Relaxed crystal structures

SrFeSbO5 (P-1), relaxed in r2SCAN:
{"group": "P-1", "cell": {"a": 5.9, "b": 5.709, "c": 7.375, "alpha": 100.9, "beta": 105.54, "gamma": 108.04}, "sites": [["Sr", "2i", 0.6766, 0.3458, 0.2211], ["Fe", "2i", 0.3154, 0.6867, 0.2617], ["Sb", "1a", 0, 0, 0], ["Sb", "1b", 0, 0, 0.5], ["O", "2i", 0.9318, 0.0743, 0.2459], ["O", "2i", 0.8873, 0.2859, 0.5853], ["O", "2i", 0.6968, 0.0809, 0.8866], ["O", "2i", 0.7692, 0.6288, 0.931], ["O", "2i", 0.3525, 0.2563, 0.5903]]}

PdCrSbO6 (P42nm), relaxed in r2SCAN:
{"group": "P4_2nm", "cell": {"a": 4.57, "c": 9.234}, "sites": [["Pd", "2a", 0, 0, 0], ["Cr", "2a", 0, 0, 0.3332], ["Sb", "2a", 0, 0, 0.666], ["O", "4c", 0.1925, 0.1925, 0.1696], ["O", "4c", 0.1919, 0.1919, 0.4989], ["O", "4c", 0.1955, 0.1955, 0.8313]]}

Ni2FeSbO6 (R3), relaxed in r2SCAN:
{"group": "R3", "cell": {"a": 5.1, "c": 13.84}, "sites": [["Ni", "3a", 0, 0, 0], ["Ni", "3a", 0, 0, 0.4933], ["Fe", "3a", 0, 0, 0.204], ["Sb", "3a", 0, 0, 0.6965], ["O", "9b", 0.0336, 0.3526, 0.7648], ["O", "9b", 0.0339, 0.6742, 0.2671]]}
